Relaxed point defects in HgMgTe2 (F-43m)

Each is one defect in a periodic cell, named by the atoms that it adds and removes. Nearby atoms may have rearranged, and its site needn't be the most stable one. Unless it was free, the lattice is the bulk crystal's, which may come from another functional.

One Hg vacancy (Hg15Mg16Te32), relaxed in r2SCAN+rVV10:
63
Lattice="0 12.9649 0 -12.9649 0 0 -12.9649 12.9649 12.9649" pbc="T T T"
Te -9.868 3.082 0.044
Te -6.477 6.56 0.07
Te -9.743 9.705 0.119
Te -12.862 0.696 0.696
Hg -8.116 4.66 1.422
Mg -1.645 4.717 1.512
Mg -4.968 1.624 1.624
Mg -11.473 8.072 1.639
Hg -4.674 8.153 1.63
Mg -8.119 11.425 1.692
Hg -14.6 11.632 1.667
Te -13.003 2.678 2.678
Te -9.685 6.514 3.128
Te -9.868 13.009 3.082
Te -16.119 6.374 3.232
Te -6.52 9.666 3.196
Te -12.931 9.836 3.212
Te -6.468 3.279 3.279
Te -3.475 12.961 3.321
Hg -8.116 14.387 4.66
Mg -14.61 14.477 4.717
Mg -8.098 8.069 4.833
Hg -14.592 8.215 4.757
Mg -11.243 11.404 4.837
Mg -17.829 4.886 4.886
Hg -5.03 11.232 4.982
Hg -10.952 5.166 5.166
Te -13.06 6.446 6.446
Te -9.702 9.711 6.444
Te -12.977 12.961 6.417
Te -16.119 16.197 6.374
Te -6.497 6.48 6.48
Te -9.685 16.093 6.514
Te -16.202 9.712 6.553
Te -19.442 13.035 6.56
Hg -11.336 8.028 8.028
Mg -17.866 8.094 8.094
Hg -21.07 11.354 8.111
Mg -14.561 11.402 8.07
Mg -11.473 14.603 8.072
Mg -8.098 17.798 8.069
Hg -17.639 14.595 8.153
Hg -14.592 17.722 8.215
Te -19.398 9.749 9.749
Te -13.029 9.678 9.678
Te -9.743 13.084 9.705
Te -19.485 16.161 9.666
Te -22.667 19.409 9.711
Te -16.202 19.518 9.712
Te -16.076 12.95 9.843
Te -12.931 16.177 9.836
Hg -23.956 11.006 11.006
Hg -17.994 17.947 11.232
Mg -17.821 11.384 11.384
Mg -21.084 14.657 11.425
Mg -24.207 17.802 11.404
Mg -14.561 21.035 11.402
Hg -21.07 21.076 11.354
Hg -14.6 14.631 11.632
Te -19.484 12.953 12.953
Te -16.44 16.286 12.961
Te -12.977 19.382 12.961
Te -16.076 22.808 12.95
